Relaxed point defects in Sc2Ge2O7 (Fd-3m)

Each is one defect in a periodic cell, named by the atoms that it adds and removes. Nearby atoms may have rearranged, and its site needn't be the most stable one. Unless it was free, the lattice is the bulk crystal's, which may come from another functional.

O in place of one Ge atom (Ge15O57Sc16, charge +3, atomic moments summing to 2.6 μB), loosely relaxed in r2SCAN:
88
Lattice="0 9.6072 0 -9.6072 0 0 0 0 9.6072" pbc="T T T"
Sc -7.209 2.386 0.008
Ge -2.388 2.382 -0.001
Ge -0.025 4.804 0.022
Ge -7.214 7.227 0.008
Ge -4.797 9.594 0.017
Sc -2.35 7.218 0.052
O -1.219 3.599 0.781
O -5.994 8.396 0.785
O -3.601 5.999 1.129
O -8.407 1.197 1.193
O -5.622 1.196 1.2
O -1.605 1.209 1.214
O -3.629 3.19 1.163
O -8.428 3.986 1.211
O -6.412 6.018 1.247
O -0.803 5.998 1.21
O -8.407 8.013 1.209
O -3.615 8.835 1.239
O -6 3.627 1.623
O -1.22 8.4 1.609
Sc -2.41 4.712 2.342
Ge -2.389 0.011 2.409
Ge -4.843 2.407 2.376
Sc -0.047 2.362 2.375
Ge -7.245 4.776 2.383
Ge -0.016 7.209 2.382
Sc -4.734 7.261 2.364
Sc -7.191 9.597 2.354
O -3.612 1.246 3.196
O -8.42 6.011 3.194
O -1.214 0.789 3.614
O -5.992 1.651 3.624
O -3.805 3.496 3.598
O -1.156 3.584 3.601
O -5.997 5.68 3.57
O -1.239 6.422 3.604
O -8.865 8.386 3.62
O -6.02 8.418 3.588
O -3.203 8.452 3.635
O -7.959 3.651 3.662
O -3.474 6.008 3.772
O -8.43 1.184 3.971
Ge -0.025 0.005 4.803
Ge -7.269 2.34 4.756
Sc -9.598 4.769 4.822
Ge -2.402 7.226 4.833
Sc -7.356 7.324 4.763
Sc -4.804 9.594 4.816
Sc -2.352 2.385 4.861
O -5.355 4.957 5.101
O -6.035 3.861 5.596
O -1.211 8.408 5.641
O -5.792 5.999 5.941
O -3.582 1.117 6.027
O -0.775 1.207 6.013
O -6.383 1.303 6.032
O -8.35 3.185 6.026
O -8.448 6.026 6.024
O -1.658 5.976 5.972
O -3.67 7.93 5.964
O -8.385 8.861 5.975
O -3.547 3.726 6.118
O -1.15 3.628 6.422
O -6.014 8.385 6.416
Ge -7.204 0.01 7.209
Sc -2.342 0.014 7.219
Ge -9.591 2.392 7.218
Ge -2.378 4.828 7.207
Sc -0.012 7.22 7.228
Sc -4.757 2.269 7.328
Ge -4.773 7.26 7.268
Sc -7.367 4.815 7.354
O -3.686 5.926 7.916
O -8.387 1.21 8.015
O -5.983 0.757 8.404
O -1.199 1.599 8.402
O -8.839 3.622 8.412
O -6.023 3.577 8.38
O -3.177 3.584 8.377
O -1.217 5.626 8.413
O -6.031 6.414 8.378
O -8.007 8.402 8.393
O -3.962 8.398 8.437
O -1.185 8.409 8.426
O -3.609 1.199 8.837
O -8.411 5.998 8.859
Sc -4.804 4.809 9.564
Sc -9.579 9.605 9.595

O in place of one Ge atom (Ge15O57Sc16, charge +1, atomic moments summing to 2.7 μB), loosely relaxed in r2SCAN:
88
Lattice="0 9.6072 0 -9.6072 0 0 0 0 9.6072" pbc="T T T"
Sc -7.2 2.394 0.03
Ge -2.395 2.392 0.008
Ge -0.029 4.804 0.023
Sc -2.378 7.234 0.049
Ge -4.802 9.6 0.008
O -1.199 3.589 0.793
O -6.016 8.41 0.78
O -6.429 5.977 1.13
O -3.609 6.01 1.132
O -8.415 1.196 1.193
O -5.61 1.209 1.218
O -1.607 1.205 1.209
O -3.616 3.193 1.184
O -8.412 3.992 1.219
O -0.796 6.019 1.195
O -8.405 8.008 1.199
O -3.598 8.832 1.197
O -1.214 8.401 1.604
O -5.972 3.641 1.662
Ge -2.401 0.001 2.399
Ge -4.797 2.423 2.412
Sc -0.046 2.378 2.376
Ge -7.211 4.809 2.385
Sc -2.437 4.799 2.43
Sc -4.811 7.185 2.402
Ge -0.011 7.216 2.39
Sc -7.198 9.596 2.355
O -3.612 1.196 3.203
O -8.421 6.011 3.179
O -6.085 5.859 3.495
O -1.198 0.777 3.592
O -3.779 3.574 3.575
O -1.138 3.599 3.606
O -1.188 6.413 3.61
O -8.827 8.407 3.602
O -3.207 8.413 3.609
O -6.024 8.469 3.592
O -5.958 1.687 3.658
O -7.923 3.679 3.678
O -3.578 6.034 3.77
O -8.412 1.218 3.988
Sc -4.802 0.003 4.795
Ge -0.012 0.007 4.797
Ge -7.233 2.385 4.79
Sc -2.413 2.425 4.803
Sc -9.593 4.795 4.81
Ge -2.414 7.187 4.793
Sc -7.288 7.261 4.759
O -5.258 4.806 5.262
O -1.217 8.396 5.606
O -5.989 3.7 5.794
O -3.597 1.137 6.019
O -0.784 1.195 6.013
O -6.394 1.254 6.025
O -8.358 3.184 6.042
O -5.792 5.925 5.976
O -8.446 6.022 6.024
O -1.668 5.964 5.965
O -3.656 7.923 5.959
O -8.404 8.851 5.987
O -3.5 3.745 6.079
O -1.134 3.63 6.424
O -6.025 8.359 6.389
Ge -7.203 0 7.201
Sc -2.36 0.005 7.187
Ge -9.596 2.387 7.213
Ge -2.392 4.796 7.206
Ge -4.795 7.222 7.228
Sc -0.031 7.209 7.202
Sc -4.76 2.347 7.284
Sc -7.353 4.803 7.349
O -3.69 5.921 7.912
O -8.393 1.204 8.014
O -5.993 0.759 8.404
O -1.204 1.599 8.402
O -8.833 3.606 8.429
O -6.027 3.585 8.444
O -3.181 3.597 8.419
O -1.225 5.618 8.406
O -6.047 6.422 8.352
O -8.019 8.403 8.388
O -3.99 8.387 8.41
O -1.197 8.413 8.412
O -3.608 1.202 8.824
O -8.435 6.005 8.829
Sc -9.588 0.005 9.58
Sc -4.809 4.813 9.584
Ge -7.216 7.22 9.59

O in place of one Ge atom (Ge15O57Sc16, charge -1, atomic moments summing to 0.9 μB), loosely relaxed in r2SCAN:
88
Lattice="0 9.6072 0 -9.6072 0 0 0 0 9.6072" pbc="T T T"
Sc -0.061 0.004 0.016
Ge -9.596 4.799 0.028
Sc -2.414 7.18 0.026
Sc -4.874 4.812 0.062
O -1.221 3.579 0.78
O -6.025 8.408 0.795
O -3.684 3.179 1.022
O -6.445 5.969 1.124
O -8.437 1.191 1.186
O -5.624 1.216 1.203
O -1.661 1.185 1.188
O -8.389 4.002 1.246
O -3.612 5.991 1.245
O -0.79 5.992 1.218
O -8.405 7.991 1.226
O -3.608 8.786 1.156
O -1.203 8.393 1.583
O -5.94 3.669 1.703
Sc -7.256 0.002 2.414
Sc -9.547 2.433 2.415
Ge -4.765 2.397 2.397
Sc -2.418 4.668 2.368
Sc -4.904 7.216 2.366
Ge -0.02 7.195 2.416
Ge -2.429 9.545 2.385
Ge -7.149 4.859 2.461
O -3.698 1.01 3.174
O -8.461 5.989 3.211
O -3.637 3.406 3.419
O -6.017 5.886 3.519
O -3.209 8.227 3.529
O -1.233 0.778 3.584
O -1.078 3.603 3.601
O -1.226 6.406 3.624
O -8.847 8.443 3.582
O -6.028 8.503 3.599
O -5.956 1.698 3.653
O -7.906 3.671 3.668
O -8.397 1.249 4
O -3.485 5.788 4.149
Sc -2.404 2.366 4.679
Ge -9.602 0.027 4.797
Sc -4.869 0.057 4.807
Sc -9.592 4.826 4.818
Sc -7.122 7.117 4.751
Ge -2.367 7.226 4.841
Ge -7.156 2.461 4.855
O -4.323 4.985 4.988
O -1.238 8.467 5.59
O -3.502 4.139 5.81
O -6.025 3.519 5.88
O -6.442 1.122 5.96
O -3.609 1.243 5.989
O -0.79 1.218 5.991
O -8.466 3.213 5.985
O -8.407 6.016 6.013
O -3.638 7.972 5.977
O -8.457 8.824 6.031
O -5.782 6.075 6.083
O -1.557 6.069 6.071
O -1.232 3.621 6.404
O -6.013 8.418 6.428
Sc -7.134 4.748 7.119
Sc -2.425 0.023 7.194
Sc -4.892 2.385 7.2
Ge -0.022 2.417 7.193
Ge -2.366 4.842 7.228
Sc -9.568 7.227 7.216
Ge -4.82 7.219 7.22
Ge -7.235 9.599 7.201
O -8.398 1.233 7.983
O -3.632 5.982 7.977
O -3.204 3.532 8.235
O -6.022 0.799 8.399
O -1.2 1.581 8.395
O -8.845 3.587 8.436
O -6.008 6.432 8.425
O -8.024 8.43 8.425
O -4.021 8.406 8.394
O -1.228 8.401 8.405
O -6.025 3.6 8.5
O -1.236 5.588 8.471
O -3.604 1.16 8.788
O -8.454 6.033 8.819
Ge -2.424 2.385 9.549
Ge -4.816 0.003 9.605
Sc -7.253 2.392 9.583
Ge -7.238 7.208 9.597

O in place of one Ge atom (Ge15O57Sc16, charge -3, atomic moments summing to 0.9 μB), loosely relaxed in r2SCAN:
88
Lattice="0 9.6072 0 -9.6072 0 0 0 0 9.6072" pbc="T T T"
Ge -2.306 2.429 0.041
Ge -7.193 7.308 0.027
Sc -4.768 4.874 0.128
Sc -2.369 7.224 0.065
O -1.012 3.535 0.782
O -6.09 8.607 0.768
O -5.523 1.408 1.024
O -8.208 4.1 1.036
O -0.766 6.025 1.128
O -3.598 8.847 1.128
O -8.408 1.215 1.152
O -1.594 1.178 1.215
O -6.387 6.116 1.217
O -8.436 8.021 1.211
O -3.488 3.228 1.26
O -3.558 6.054 1.263
O -1.25 8.367 1.604
O -5.84 3.777 1.753
Sc -0.09 2.315 2.408
Ge -4.767 2.422 2.396
Ge -7.182 4.872 2.402
Ge -0.037 7.176 2.392
Sc -7.308 9.528 2.4
Ge -2.445 9.573 2.391
Sc -2.57 4.814 2.65
Sc -4.815 7.047 2.642
O -3.69 1.107 3.154
O -8.515 5.93 3.158
O -6.078 1.545 3.427
O -8.061 3.551 3.436
O -1.244 0.751 3.587
O -3.866 3.462 3.643
O -1.197 3.571 3.625
O -6.137 5.787 3.604
O -1.218 6.393 3.595
O -8.866 8.383 3.583
O -6.046 8.435 3.613
O -3.228 8.394 3.594
O -8.489 1.142 3.899
O -3.615 5.99 3.953
Ge -7.283 2.333 4.627
Sc -4.897 0.078 4.755
Sc -9.543 4.737 4.759
Ge -2.465 7.148 4.765
Ge -0.048 9.573 4.798
Sc -2.5 2.518 4.91
Sc -7.078 7.083 4.866
O -5.966 3.656 4.979
O -1.246 8.376 5.576
O -6.512 1.13 5.784
O -8.474 3.114 5.797
O -3.651 1.156 6.026
O -0.81 1.171 6.023
O -8.452 5.968 6.019
O -1.644 6.006 5.996
O -3.606 7.966 5.995
O -8.459 8.812 6.026
O -3.513 3.8 6.137
O -5.797 6.088 6.122
O -6.022 3.568 6.364
O -1.125 3.651 6.412
O -5.969 8.485 6.399
Ge -7.183 0.044 7.141
Ge -9.566 2.433 7.148
Sc -0.062 7.174 7.139
Sc -2.461 9.517 7.135
Ge -2.405 4.806 7.194
Ge -4.815 7.206 7.182
Sc -4.562 2.524 7.385
Sc -7.078 5.048 7.36
O -8.351 1.261 7.953
O -3.604 6.013 7.987
O -5.941 0.876 8.285
O -8.739 3.674 8.294
O -1.104 1.654 8.429
O -1.166 5.602 8.372
O -1.201 8.413 8.389
O -7.974 8.502 8.414
O -4.018 8.456 8.357
O -3.102 3.679 8.538
O -5.94 6.518 8.519
O -5.923 3.693 8.621
O -3.501 1.227 8.814
O -8.391 6.111 8.801
Sc -9.567 0.062 9.493
Sc -7.185 2.441 9.549
Ge -4.795 0.066 9.566
Ge -9.544 4.823 9.572

O in place of one Ge atom (Ge15O57Sc16, charge -5, atomic moments summing to 0.9 μB), loosely relaxed in r2SCAN:
88
Lattice="0 9.6072 0 -9.6072 0 0 0 0 9.6072" pbc="T T T"
Ge -0.048 4.783 0.043
Ge -4.835 9.482 0.03
Sc -0.107 9.481 0.157
O -1.222 3.494 0.752
O -6.18 8.44 0.856
O -3.674 3.083 1.027
O -5.589 1.186 1.148
O -6.522 5.923 1.089
O -3.716 5.89 1.051
O -8.536 7.939 1.136
O -1.638 1.101 1.157
O -8.413 1.156 1.192
O -8.461 4.005 1.269
O -0.853 5.911 1.341
O -3.658 8.736 1.316
O -6.015 3.594 1.571
O -1.243 8.35 1.686
Sc -2.536 4.589 2.203
Sc -9.504 2.445 2.44
Ge -4.804 2.394 2.368
Ge -7.144 4.814 2.424
Ge -9.589 7.174 2.441
Ge -2.425 9.591 2.445
Sc -7.139 9.603 2.465
Sc -4.645 7.047 2.617
O -3.633 1.173 3.146
O -8.33 6.012 3.179
O -3.899 3.574 3.41
O -3.117 6.04 3.437
O -6.061 1.641 3.507
O -1.15 3.651 3.534
O -5.925 5.715 3.488
O -8.761 8.51 3.508
O -1.171 0.814 3.563
O -7.947 3.625 3.625
O -5.947 8.425 3.639
O -3.138 8.502 3.773
O -0.822 6.571 3.921
O -8.41 1.248 4.027
Sc -2.614 2.647 4.66
Ge -2.349 7.109 4.739
Ge -7.148 2.39 4.814
Sc -0.002 4.829 4.808
Sc -6.99 6.953 4.785
Ge -0.003 9.603 4.768
Sc -4.723 9.452 4.998
O -4.086 7.015 5.401
O -1.277 8.452 5.627
O -6.027 3.487 5.683
O -6.388 1.058 5.924
O -3.542 1.341 5.904
O -3.525 3.986 5.924
O -0.707 1.211 6.01
O -8.41 3.188 5.975
O -8.49 5.988 6.018
O -8.495 8.813 6.031
O -5.949 5.896 6.12
O -1.64 6.041 6.092
O -1.11 3.661 6.406
O -6.09 8.304 6.407
O -3.677 8.606 6.552
Sc -4.741 2.627 6.941
Sc -2.205 0.197 7.109
Sc -7.168 4.695 7.051
Ge -9.566 2.432 7.198
Ge -2.439 4.735 7.166
Ge -4.901 7.081 7.157
Sc -0.006 7.239 7.182
Ge -7.217 9.564 7.173
O -8.304 1.267 7.935
O -3.714 5.868 7.926
O -3.166 3.421 8.283
O -6.013 0.667 8.415
O -1.119 1.583 8.406
O -6.022 3.509 8.381
O -8.822 3.602 8.444
O -6.134 6.318 8.419
O -8.054 8.408 8.388
O -1.262 8.391 8.433
O -1.358 5.523 8.51
O -4.283 8.004 8.729
O -3.508 0.931 8.805
O -8.594 6.072 8.84
Sc -7.158 2.237 9.508
Ge -2.429 2.283 9.539
Sc -2.58 7.117 9.513
Sc -5.037 4.843 9.58
Ge -7.279 7.192 9.591

Sc in place of one O atom (Ge16O55Sc17, charge +1), loosely relaxed in r2SCAN:
88
Lattice="0 9.6072 0 -9.6072 0 0 0 0 9.6072" pbc="T T T"
Sc -2.444 7.328 0.033
Ge -7.161 7.229 0.098
O -1.148 3.631 0.722
O -1.516 1.26 1.145
O -3.514 3.389 1.087
O -8.445 4.017 1.138
O -5.99 8.353 1.121
O -3.274 8.839 1.128
O -8.298 1.178 1.223
O -6.419 5.898 1.206
O -3.636 6.049 1.179
O -0.84 6.01 1.18
O -6.074 3.527 1.448
O -8.319 7.831 1.383
O -0.964 8.456 1.619
Ge -4.725 2.501 2.173
Sc -4.805 0.076 2.324
Sc -9.606 2.454 2.295
Sc -2.385 4.835 2.324
Ge -7.249 4.689 2.379
Ge -0.009 7.089 2.444
Ge -2.135 9.601 2.41
Sc -4.995 6.902 2.459
Sc -7.582 9.387 2.624
O -3.276 1.261 3.192
O -8.49 5.821 3.232
O -0.958 0.781 3.548
O -7.936 3.369 3.471
O -4.052 3.608 3.522
O -1.203 3.611 3.539
O -3.19 8.452 3.541
O -5.993 1.284 3.646
O -6.091 5.491 3.623
O -1.288 6.402 3.583
O -6.012 8.306 3.704
O -8.858 8.229 3.778
O -3.691 6.016 4.007
O -8.316 1.013 4.181
Sc -2.445 2.372 4.687
Ge -7.162 2.302 4.778
Ge -4.824 4.763 4.792
Sc -0.101 4.802 4.819
Ge -2.492 7.243 4.762
Sc -7.229 7.123 4.897
Ge -0.009 9.563 4.918
Sc -4.987 9.552 5.102
O -5.981 3.527 5.536
O -1.29 8.424 5.603
O -8.392 3.187 5.928
O -3.635 1.222 5.967
O -0.839 1.219 5.998
O -3.599 4.022 5.958
O -8.485 5.983 6.024
O -5.646 5.976 6.032
O -1.663 6.045 5.961
O -3.692 8.001 5.986
O -6.417 1.193 6.106
O -8.49 8.773 6.186
O -1.184 3.664 6.37
O -6.09 8.386 6.514
Ge -0.004 2.453 7.129
Sc -2.383 0.079 7.177
Sc -4.771 2.492 7.152
Sc -7.244 4.821 7.187
Ge -2.407 4.846 7.161
Ge -4.822 7.216 7.242
Sc -0.11 7.183 7.2
Ge -7.248 0.023 7.317
O -8.446 1.261 7.99
O -3.598 6.05 7.984
O -8.801 3.671 8.336
O -6.01 3.673 8.338
O -3.177 3.667 8.34
O -1.184 5.635 8.342
O -1.151 1.674 8.376
O -4.053 8.487 8.398
O -1.2 8.466 8.397
O -6.072 0.957 8.475
O -5.98 6.472 8.479
O -3.516 1.315 8.624
O -7.929 8.541 8.641
O -8.392 6.081 8.819
Ge -4.729 0.228 9.506
Sc -7.34 2.524 9.485
Ge -2.351 2.473 9.535
Sc -4.769 4.86 9.513
Sc -9.6 0.099 9.556
Ge -0.003 4.88 9.553

Sc in place of one O atom (Ge16O55Sc17, charge +3), loosely relaxed in r2SCAN:
88
Lattice="0 9.6072 0 -9.6072 0 0 0 0 9.6072" pbc="T T T"
Ge -7.176 7.225 0.08
O -1.169 3.649 0.728
O -5.917 8.545 1.018
O -1.474 1.272 1.127
O -3.545 3.325 1.103
O -8.434 4.023 1.138
O -3.365 8.972 1.086
O -8.316 1.193 1.207
O -0.814 6.006 1.183
O -3.627 6.061 1.197
O -6.414 5.951 1.255
O -8.295 7.874 1.38
O -6.062 3.491 1.475
O -1.046 8.422 1.583
Ge -4.742 2.464 2.211
Sc -9.591 2.482 2.29
Sc -2.334 4.826 2.288
Ge -2.12 0.045 2.356
Ge -7.257 4.693 2.388
Ge -0.01 7.109 2.432
Sc -4.978 6.761 2.537
Sc -4.778 9.521 2.488
Sc -7.572 9.442 2.565
O -3.366 1.318 3.033
O -8.476 5.859 3.243
O -5.916 1.384 3.462
O -7.95 3.388 3.483
O -4.06 3.586 3.543
O -1.207 3.614 3.539
O -3.221 8.487 3.526
O -1.047 0.819 3.586
O -1.302 6.416 3.566
O -6.095 5.446 3.651
O -8.882 8.277 3.731
O -6.002 8.308 3.699
O -3.7 6.016 4.034
O -8.294 1.021 4.134
Sc -2.45 2.412 4.693
Ge -7.176 2.322 4.783
Ge -4.825 4.741 4.823
Sc -0.101 4.806 4.826
Ge -2.477 7.24 4.769
Sc -7.288 7.127 4.879
Ge -0.009 9.576 4.898
Sc -4.977 9.469 5.247
O -5.966 3.491 5.554
O -1.3 8.441 5.591
O -3.626 1.204 5.944
O -8.385 3.189 5.935
O -0.813 1.219 6.001
O -3.585 4.007 5.969
O -8.484 5.982 6.027
O -1.658 6.046 5.962
O -3.697 7.977 5.996
O -6.414 1.144 6.056
O -5.648 5.955 6.053
O -8.476 8.765 6.148
O -1.182 3.658 6.364
O -6.094 8.357 6.562
Ge -9.603 2.458 7.128
Sc -2.332 0.113 7.179
Sc -4.746 2.5 7.17
Sc -7.237 4.823 7.197
Ge -2.39 4.842 7.166
Sc -0.105 7.182 7.199
Ge -7.257 0.012 7.314
Ge -4.825 7.185 7.268
O -8.434 1.261 7.983
O -3.586 6.037 8.001
O -8.805 3.664 8.344
O -5.998 3.661 8.345
O -3.178 3.659 8.347
O -1.183 5.644 8.35
O -1.168 1.67 8.357
O -4.064 8.461 8.429
O -1.209 8.469 8.394
O -6.064 0.924 8.516
O -5.971 6.451 8.513
O -7.951 8.524 8.62
O -3.544 1.295 8.68
O -8.386 6.072 8.821
Sc -9.591 0.11 9.525
Ge -4.743 0.192 9.546
Sc -7.339 2.523 9.483
Ge -2.35 2.468 9.537
Sc -4.745 4.834 9.508
Ge -9.604 4.879 9.55
Sc -2.452 7.315 9.597

Sc in place of one O atom (Ge16O55Sc17, charge +5), loosely relaxed in r2SCAN:
88
Lattice="0 9.6072 0 -9.6072 0 0 0 0 9.6072" pbc="T T T"
Ge -7.236 7.194 0.039
O -1.207 3.651 0.768
O -5.932 8.782 0.953
O -3.458 9.048 1.048
O -1.455 1.262 1.136
O -3.618 3.244 1.13
O -8.327 1.213 1.187
O -8.425 4.025 1.152
O -3.603 6.033 1.212
O -0.789 6.012 1.181
O -6.437 6.033 1.289
O -8.336 7.944 1.308
O -6.039 3.513 1.512
O -1.129 8.394 1.571
Ge -2.147 0.067 2.334
Sc -9.576 2.479 2.328
Sc -2.283 4.836 2.321
Ge -7.267 4.739 2.394
Ge -0.014 7.142 2.42
Ge -4.73 2.678 2.454
Sc -7.569 9.491 2.517
Sc -4.767 9.481 2.525
Sc -4.933 6.732 2.574
O -3.459 1.352 2.954
O -5.93 1.446 3.227
O -8.452 5.929 3.244
O -7.976 3.468 3.53
O -3.236 8.504 3.504
O -1.13 0.829 3.614
O -1.182 3.608 3.567
O -6.055 5.42 3.645
O -1.295 6.423 3.558
O -3.934 3.68 3.655
O -8.893 8.33 3.678
O -5.996 8.333 3.673
O -8.336 1.094 4.065
O -3.703 6.045 4.079
Ge -7.236 2.362 4.814
Sc -2.353 2.414 4.795
Sc -0.068 4.806 4.826
Ge -2.449 7.225 4.782
Ge -4.82 4.778 4.894
Sc -7.332 7.158 4.851
Ge -0.014 9.588 4.865
Sc -4.934 9.435 5.274
O -5.934 3.446 5.52
O -1.297 8.45 5.584
O -6.439 1.11 5.974
O -3.603 1.189 5.975
O -0.789 1.22 5.995
O -8.387 3.209 5.989
O -3.609 4.011 6.041
O -8.469 5.989 6.02
O -1.631 6.031 5.977
O -3.705 7.928 5.958
O -5.699 5.933 6.074
O -8.453 8.765 6.078
O -1.198 3.628 6.367
O -6.056 8.363 6.585
Sc -2.283 0.079 7.17
Ge -0.012 2.439 7.16
Sc -4.729 2.506 7.193
Sc -7.268 4.804 7.206
Ge -2.384 4.824 7.184
Ge -4.82 7.114 7.229
Sc -0.069 7.182 7.203
Ge -7.267 0.006 7.269
O -8.426 1.248 7.982
O -3.609 5.968 7.997
O -3.934 8.356 8.323
O -1.209 1.632 8.355
O -8.844 3.633 8.374
O -3.162 3.62 8.388
O -6.013 3.654 8.353
O -1.198 5.64 8.38
O -1.183 8.441 8.4
O -6.04 0.887 8.495
O -7.978 8.477 8.539
O -5.935 6.489 8.56
O -3.621 1.273 8.768
O -8.387 6.019 8.8
Ge -4.73 9.554 9.329
Sc -9.577 0.074 9.528
Sc -7.361 2.53 9.478
Sc -4.729 4.815 9.502
Ge -2.37 2.43 9.578
Ge -0.012 4.847 9.569
Sc -2.353 7.214 9.597

Sc in place of one O atom (Ge16O55Sc17, charge -1, atomic moments summing to 1.6 μB), loosely relaxed in r2SCAN:
88
Lattice="0 9.6072 0 -9.6072 0 0 0 0 9.6072" pbc="T T T"
Ge -2.427 2.553 0.02
Sc -2.424 7.423 0.028
Ge -7.049 7.17 0.099
O -1.201 3.738 0.743
O -5.664 8.002 0.956
O -3.216 9.063 0.974
O -3.632 3.538 1.11
O -6.381 5.725 1.144
O -3.522 6.124 1.118
O -0.777 6.127 1.127
O -8.415 1.223 1.223
O -8.495 4.019 1.158
O -8.249 7.929 1.321
O -1.747 1.499 1.404
O -6.221 3.283 1.585
O -0.925 8.557 1.61
Ge -4.731 2.413 2.188
Sc -0.113 2.485 2.275
Sc -2.375 4.88 2.339
Sc -4.857 9.535 2.281
Ge -7.248 4.632 2.37
Ge -9.556 7.159 2.433
Ge -2.199 9.605 2.437
Sc -4.944 6.785 2.468
Sc -7.557 9.578 2.695
O -8.399 5.893 3.163
O -3.113 8.13 3.227
O -1.023 0.788 3.589
O -3.441 0.873 3.626
O -6.073 1.383 3.583
O -4.059 3.426 3.609
O -8.064 3.469 3.575
O -1.254 3.594 3.584
O -6.062 5.377 3.61
O -1.191 6.362 3.561
O -5.976 8.311 3.634
O -8.845 8.256 3.795
O -3.611 5.846 3.966
O -8.395 1.078 4.239
Sc -2.501 2.318 4.745
Ge -2.479 7.183 4.673
Ge -7.208 2.338 4.801
Sc -9.576 4.687 4.782
Ge -4.811 4.69 4.798
Sc -7.188 7.085 4.779
Ge -0.046 9.564 4.937
Sc -4.942 0.021 5.029
O -1.324 8.392 5.548
O -6.016 3.534 5.587
O -3.759 7.956 5.775
O -1.683 6.029 5.925
O -6.446 1.18 6.031
O -8.421 3.162 5.986
O -3.607 3.998 5.996
O -8.497 5.971 6.013
O -5.612 5.962 5.986
O -3.653 1.245 6.143
O -0.873 1.193 6.079
O -8.556 8.785 6.244
O -1.183 3.648 6.393
O -6.091 8.401 6.461
Sc -0.225 7.169 7.03
Ge -2.392 4.848 7.145
Ge -4.797 7.258 7.143
Ge -0.03 2.443 7.202
Sc -4.844 2.498 7.212
Sc -7.2 4.93 7.239
Ge -7.24 0.033 7.256
Sc -2.373 0.241 7.376
O -3.549 6.131 7.931
O -8.476 1.221 8.017
O -6.06 1.071 8.338
O -1.151 5.651 8.298
O -4.03 8.581 8.271
O -8.812 3.676 8.372
O -6.021 3.723 8.417
O -3.181 3.737 8.369
O -5.957 6.442 8.372
O -1.118 8.479 8.383
O -1.211 1.722 8.48
O -3.6 1.414 8.743
O -7.701 8.595 8.693
O -8.345 6.104 8.818
Sc -4.674 4.956 9.444
Ge -4.845 0.231 9.485
Sc -7.358 2.528 9.514
Ge -9.602 4.931 9.547
Sc -9.349 9.464 9.605

Sc in place of one O atom (Ge16O55Sc17, charge -3), loosely relaxed in r2SCAN:
88
Lattice="0 9.6072 0 -9.6072 0 0 0 0 9.6072" pbc="T T T"
Sc -9.58 0.09 0.027
Sc -4.85 4.776 0.047
Ge -4.405 0.1 0.08
Ge -7.168 7.271 0.087
O -1.059 3.58 0.71
O -8.393 4.108 1.053
O -6.07 8.482 1.054
O -8.291 1.189 1.213
Sc -6.173 1.187 1.219
O -1.674 1.215 1.189
O -3.395 3.415 1.166
O -6.371 5.993 1.213
O -3.613 6.016 1.187
O -0.871 6.013 1.183
O -3.363 8.623 1.205
O -6.08 3.516 1.341
O -8.365 7.865 1.369
O -1.031 8.453 1.669
Sc -9.587 2.349 2.326
Ge -4.4 2.309 2.309
Ge -7.179 4.723 2.326
Sc -2.421 4.862 2.423
Ge -0.017 7.106 2.448
Sc -4.793 7.313 2.352
Ge -2.282 9.547 2.452
Sc -7.412 9.239 2.722
O -8.506 5.791 3.143
O -3.376 1.165 3.396
O -7.971 3.397 3.415
O -6.071 1.328 3.528
O -1.222 3.568 3.549
O -1.051 0.73 3.558
O -3.962 3.568 3.593
O -6.041 5.434 3.572
O -1.263 6.373 3.602
O -3.162 8.37 3.603
O -5.98 8.143 3.787
O -8.894 8.177 3.832
O -3.638 5.98 4.009
O -8.395 1.038 4.118
Sc -4.814 0.025 4.717
Ge -7.179 2.285 4.711
Sc -9.584 4.76 4.701
Sc -2.429 2.442 4.846
Ge -4.84 4.782 4.764
Ge -2.454 7.179 4.825
Ge -0.033 9.547 4.887
Sc -7.215 7.276 5.076
O -6.035 3.551 5.495
O -1.269 8.398 5.64
O -8.452 3.165 5.841
O -6.377 1.186 6.012
O -3.623 1.205 5.996
O -0.854 1.199 5.996
O -3.65 4.025 5.985
O -8.557 5.987 5.992
O -5.63 5.993 6.023
O -1.658 6.002 5.987
O -3.67 7.993 5.99
O -8.46 8.824 6.173
O -1.26 3.609 6.357
O -6.059 8.419 6.549
Sc -7.227 4.709 6.949
Ge -0.037 2.45 7.111
Ge -2.444 4.834 7.166
Ge -4.824 7.231 7.245
Sc -2.415 9.601 7.159
Ge -7.187 0.093 7.307
Sc -4.842 2.374 7.257
Sc -9.598 7.224 7.278
O -8.43 1.324 7.909
O -3.602 6.048 7.977
O -8.89 3.804 8.183
O -5.99 3.838 8.246
O -1.09 1.678 8.42
O -3.177 3.658 8.379
O -1.232 5.64 8.371
O -3.943 8.463 8.392
O -1.196 8.451 8.434
O -6.092 1.076 8.491
O -5.954 6.564 8.51
O -3.409 1.264 8.604
O -7.96 8.595 8.609
O -8.457 6.18 8.84
Sc -7.431 2.728 9.309
Ge -2.31 2.488 9.535
Ge -0.008 4.903 9.549
Sc -2.402 7.163 9.566
